Relaxed structures: Fm-3m Ir(100) on Fd-3m ZnGa2O4(100)

5 cells of Ir(100) on 1 of ZnGa2O4(100), with [031] along [011]; the film is strained by −2.9% and −2.9% in the plane and +2.2% along its normal. The learned potential PET-MAD placed the film on the substrate, for up to three pairs of terminations. DFT then relaxed up to 6 Å on each side of the interface, with the rest of the substrate held and the rest of the film rigid, and the same atoms of each slab alone.

The interface (Ga18Ir35O36Zn9), relaxed in r2SCAN+rVV10:
98
Lattice="5.8848 0 0 0 5.8848 0 0 0 46.08" pbc="T T F"
O 1.332 3.342 6.938
O 4.409 5.254 7.326
Ga 5.814 4.226 7.409
Zn 2.412 2.984 8.405
Ga 4.343 5.882 9.127
O 5.83 1.241 9.255
O 2.846 1.336 9.344
O 0.041 4.487 9.342
O 2.821 4.586 9.481
Ga 1.335 0.024 9.571
Zn 5.871 2.815 10.408
O 4.246 0.009 11.287
O 1.597 0.03 11.449
Ga 2.969 1.47 11.439
Ga 2.954 4.426 11.439
O 1.618 2.926 11.524
O 4.271 2.94 11.523
Zn 5.804 0 12.484
O 2.942 1.605 13.418
O 2.942 4.279 13.418
Ga 1.471 2.942 13.513
Ga 4.414 2.942 13.513
O 0 1.605 13.608
O 0 4.279 13.608
Zn 2.942 0 14.553
O 1.337 2.942 15.499
O 4.548 2.942 15.499
Ga 0 1.471 15.594
Ga 0 4.414 15.594
O 1.337 0 15.689
O 4.548 0 15.689
Zn 2.942 2.942 16.634
O 0 1.337 17.579
O 0 4.548 17.579
Ga 1.471 0 17.674
Ga 4.414 0 17.674
O 2.942 1.337 17.769
O 2.942 4.548 17.769
Zn 0 2.942 18.715
O 1.605 0 19.66
O 4.279 0 19.66
Ga 2.942 1.471 19.755
O 1.605 2.942 19.85
O 4.279 2.942 19.85
Ga 2.942 4.414 19.755
Zn 5.88 5.844 20.792
O 2.938 1.623 21.725
O 2.938 4.27 21.74
Ga 1.459 2.949 21.823
O 5.875 1.595 21.887
Ga 4.415 2.951 21.855
O 5.879 4.256 21.949
Zn 2.837 0.019 22.788
Ga 0.023 1.394 23.813
O 1.35 2.893 23.821
O 4.578 2.866 23.857
Ga 0.072 4.373 24.008
O 4.518 5.828 23.97
O 1.269 5.873 23.951
Zn 2.907 3.103 25.055
Ga 3.578 5.554 25.568
O 2.861 1.351 25.891
O 0.018 4.251 25.933
Ir 0.568 3.044 27.443
Ir 5.285 5.484 27.434
Ir 1.676 0.737 27.494
Ir 4.135 1.915 27.487
Ir 2.9 4.231 27.476
Ir 3.526 0.127 29.403
Ir 5.853 1.313 29.374
Ir 2.3 2.501 29.404
Ir 4.67 3.647 29.404
Ir 1.169 4.86 29.415
Ir 2.92 4.251 31.341
Ir 1.737 0.716 31.371
Ir 4.093 1.902 31.371
Ir 0.565 3.074 31.37
Ir 5.266 5.434 31.37
Ir 3.504 0.134 33.329
Ir 5.858 1.311 33.329
Ir 2.327 2.488 33.329
Ir 4.681 3.665 33.329
Ir 1.15 4.842 33.329
Ir 1.74 0.722 35.296
Ir 4.093 1.899 35.296
Ir 0.563 3.076 35.296
Ir 2.917 4.253 35.296
Ir 5.27 5.429 35.296
Ir 3.507 0.132 37.255
Ir 5.862 1.309 37.255
Ir 2.331 2.486 37.255
Ir 4.684 3.663 37.255
Ir 1.154 4.84 37.255
Ir 1.746 0.72 39.142
Ir 4.099 1.897 39.142
Ir 0.569 3.074 39.142
Ir 2.922 4.251 39.142
Ir 5.276 5.428 39.142

The strained slab of Fm-3m Ir(100) alone (Ir35), relaxed in r2SCAN+rVV10:
35
Lattice="5.8848 0 0 0 5.8848 0 0 0 25.6" pbc="T T F"
Ir 1.735 0.723 6.987
Ir 4.089 1.9 6.987
Ir 0.557 3.076 6.988
Ir 2.912 4.253 6.987
Ir 5.265 5.43 6.987
Ir 3.497 0.135 8.873
Ir 5.851 1.311 8.873
Ir 2.32 2.489 8.873
Ir 4.674 3.665 8.874
Ir 1.143 4.842 8.872
Ir 1.729 0.724 10.834
Ir 4.083 1.901 10.834
Ir 0.552 3.078 10.834
Ir 2.905 4.255 10.834
Ir 5.26 5.432 10.834
Ir 3.493 0.137 12.8
Ir 5.847 1.313 12.8
Ir 2.316 2.49 12.8
Ir 4.67 3.667 12.8
Ir 1.139 4.844 12.8
Ir 1.729 0.724 14.767
Ir 4.083 1.901 14.767
Ir 0.552 3.078 14.767
Ir 2.906 4.255 14.767
Ir 5.26 5.432 14.767
Ir 3.497 0.135 16.726
Ir 5.851 1.311 16.726
Ir 2.32 2.488 16.726
Ir 4.674 3.665 16.726
Ir 1.143 4.842 16.726
Ir 1.735 0.722 18.613
Ir 4.089 1.899 18.613
Ir 0.558 3.076 18.613
Ir 2.912 4.253 18.613
Ir 5.266 5.43 18.613

The interface (Ga18Ir35O36Zn9), relaxed in r2SCAN+rVV10:
98
Lattice="5.8848 0 0 0 5.8848 0 0 0 46.08" pbc="T T F"
O 1.43 2.676 6.774
O 4.224 3.878 6.793
Ga 5.842 3.439 7.137
Zn 2.922 2.997 7.83
O 5.827 1.24 8.932
O 0.058 4.543 8.883
Ga 1.42 0.058 9.134
O 2.95 1.308 9.056
O 2.896 4.616 9.138
Ga 4.431 5.833 9.08
Zn 0.006 2.873 10.06
O 4.273 5.873 11.039
O 1.605 0.027 11.068
Ga 2.963 1.48 11.092
Ga 2.927 4.418 11.111
O 1.61 2.937 11.19
O 4.279 2.945 11.186
Zn 5.872 0.001 12.175
O 2.942 1.605 13.087
O 2.942 4.279 13.087
Ga 1.471 2.942 13.182
Ga 4.414 2.942 13.182
O 0 1.605 13.277
O 0 4.279 13.277
Zn 2.942 0 14.223
O 1.337 2.942 15.168
O 4.548 2.942 15.168
Ga 0 1.471 15.263
Ga 0 4.414 15.263
O 1.337 0 15.358
O 4.548 0 15.358
Zn 2.942 2.942 16.303
O 0 1.337 17.248
O 0 4.548 17.248
Ga 1.471 0 17.343
Ga 4.414 0 17.343
O 2.942 1.337 17.438
O 2.942 4.548 17.438
Zn 0 2.942 18.384
O 1.605 0 19.329
O 4.279 0 19.329
Ga 2.942 1.471 19.424
Ga 2.942 4.414 19.424
O 1.605 2.942 19.519
O 4.279 2.942 19.519
Zn 0.002 0.011 20.447
O 2.939 1.608 21.425
O 2.939 4.28 21.423
Ga 1.478 2.939 21.51
Ga 4.409 2.947 21.486
O 0.017 4.269 21.544
O 0.01 1.617 21.578
Zn 2.991 0.007 22.595
Ga 5.813 1.446 23.533
O 1.259 2.955 23.547
O 4.561 2.969 23.485
Ga 5.845 4.456 23.48
O 4.638 5.873 23.606
O 1.322 5.873 23.734
Zn 2.95 3.005 24.649
Ga 1.813 0.085 25.605
O 3.131 1.379 25.567
O 2.911 4.445 25.924
Ir 0.541 0.3 27.623
Ir 2.978 1.488 27.624
Ir 1.708 3.8 27.61
Ir 4.173 4.965 27.595
Ir 5.311 2.632 27.673
Ir 4.686 0.866 29.546
Ir 1.189 2.058 29.531
Ir 3.533 3.227 29.549
Ir 5.882 4.407 29.528
Ir 2.349 5.59 29.542
Ir 0.58 0.281 31.498
Ir 2.927 1.468 31.506
Ir 5.293 2.641 31.501
Ir 1.764 3.821 31.511
Ir 4.114 4.998 31.512
Ir 4.701 0.876 33.472
Ir 1.17 2.053 33.472
Ir 3.524 3.23 33.472
Ir 5.878 4.407 33.472
Ir 2.347 5.584 33.472
Ir 0.582 0.287 35.439
Ir 2.936 1.464 35.439
Ir 5.29 2.64 35.439
Ir 1.759 3.817 35.439
Ir 4.113 4.994 35.439
Ir 4.704 0.874 37.398
Ir 1.173 2.051 37.398
Ir 3.527 3.228 37.398
Ir 5.881 4.405 37.398
Ir 2.35 5.582 37.398
Ir 0.588 0.285 39.285
Ir 2.942 1.462 39.285
Ir 5.296 2.639 39.285
Ir 1.765 3.816 39.285
Ir 4.119 4.993 39.285
